Relaxed crystal structures

FePa2O6 (Immm), relaxed in r2SCAN+U:
{"group": "Immm", "cell": {"a": 3.802, "b": 11.175, "c": 5.259}, "sites": [["Fe", "2a", 0, 0, 0], ["Pa", "4g", 0, 0.3381, 0], ["O", "4j", 0.5, 0, 0.2559], ["O", "8l", 0, 0.1703, 0.2537]]}

MgPa2O6 (Immm), relaxed in r2SCAN+U:
{"group": "Immm", "cell": {"a": 3.798, "b": 11.112, "c": 5.256}, "sites": [["Mg", "2a", 0, 0, 0], ["Pa", "4g", 0, 0.3381, 0], ["O", "4j", 0.5, 0, 0.2557], ["O", "8l", 0, 0.1688, 0.2524]]}

FePaO4 (I41/amd), relaxed in r2SCAN+U:
{"group": "I4_1/amd", "origin": 2, "cell": {"a": 6.952, "c": 6.739}, "sites": [["Pa", "4a", 0, 0.75, 0.125], ["Fe", "4b", 0, 0.25, 0.375], ["O", "16h", 0, 0.0589, 0.1804]]}

FeUO4 (I41/amd), relaxed in r2SCAN+U:
{"group": "I4_1/amd", "origin": 2, "cell": {"a": 6.869, "c": 6.753}, "sites": [["U", "4a", 0, 0.75, 0.125], ["Fe", "4b", 0, 0.25, 0.375], ["O", "16h", 0, 0.0572, 0.1807]]}

FePa2O6 (P42/mnm), relaxed in r2SCAN+U:
{"group": "P4_2/mnm", "cell": {"a": 4.971, "c": 10.41}, "sites": [["Fe", "2a", 0, 0, 0], ["Pa", "4e", 0, 0, 0.333], ["O", "4f", 0.3066, 0.3066, 0], ["O", "8j", 0.3056, 0.3056, 0.3319]]}

FePaO4 (I41md), relaxed in r2SCAN+U:
{"group": "I4_1md", "cell": {"a": 6.937, "c": 6.519}, "sites": [["Fe", "4a", 0, 0, 0], ["Pa", "4a", 0, 0, 0.51], ["O", "8b", 0, 0.3051, 0.0187], ["O", "8b", 0, 0.311, 0.4906]]}
